Relaxed crystal structures

KH2SCl (Pmma), relaxed in r2SCAN+rVV10:
{"group": "Pmma", "cell": {"a": 8.585, "b": 4.383, "c": 5.98}, "sites": [["K", "2a", 0, 0, 0], ["H", "4k", 0.25, 0.222, 0.4236], ["S", "2e", 0.25, 0, 0.5814], ["Cl", "2f", 0.25, 0.5, 0.0802]]}

K2ZnS2 (Ibam), relaxed in r2SCAN+rVV10:
{"group": "Ibam", "cell": {"a": 6.646, "b": 12.577, "c": 6.131}, "sites": [["K", "8j", 0.1675, 0.3542, 0], ["Zn", "4a", 0, 0, 0.25], ["S", "8j", 0.1896, 0.1028, 0]]}

KLiZnS2 (I-4m2), relaxed in r2SCAN+rVV10:
{"group": "I-4m2", "cell": {"a": 3.915, "c": 13.089}, "sites": [["K", "2a", 0, 0, 0], ["Li", "2c", 0, 0.5, 0.25], ["Zn", "2d", 0, 0.5, 0.75], ["S", "4e", 0, 0, 0.353]]}

K4CdZnS4 (I222), relaxed in r2SCAN+rVV10:
{"group": "I222", "cell": {"a": 6.751, "b": 12.618, "c": 6.348}, "sites": [["K", "8k", 0.1638, 0.3542, 0.2517], ["Zn", "2a", 0, 0, 0], ["Cd", "2c", 0, 0, 0.5], ["S", "8k", 0.1972, 0.1057, 0.2311]]}

K4CdZnS4 (Pccm), relaxed in r2SCAN+rVV10:
{"group": "Pccm", "cell": {"a": 6.783, "b": 12.683, "c": 6.274}, "sites": [["K", "4q", 0.1641, 0.3488, 0], ["K", "4q", 0.3342, 0.859, 0], ["Zn", "2e", 0, 0, 0.25], ["Cd", "2h", 0.5, 0.5, 0.25], ["S", "4q", 0.187, 0.1, 0], ["S", "4q", 0.2911, 0.6127, 0]]}

K4CdZnS4 (I-4), relaxed in r2SCAN+rVV10:
{"group": "I-4", "cell": {"a": 6.561, "c": 11.988}, "sites": [["K", "8g", 0.6461, 0.2443, 0.1248], ["Zn", "2a", 0, 0, 0], ["Cd", "2c", 0, 0.5, 0.25], ["S", "8g", 0.171, 0.2348, 0.121]]}
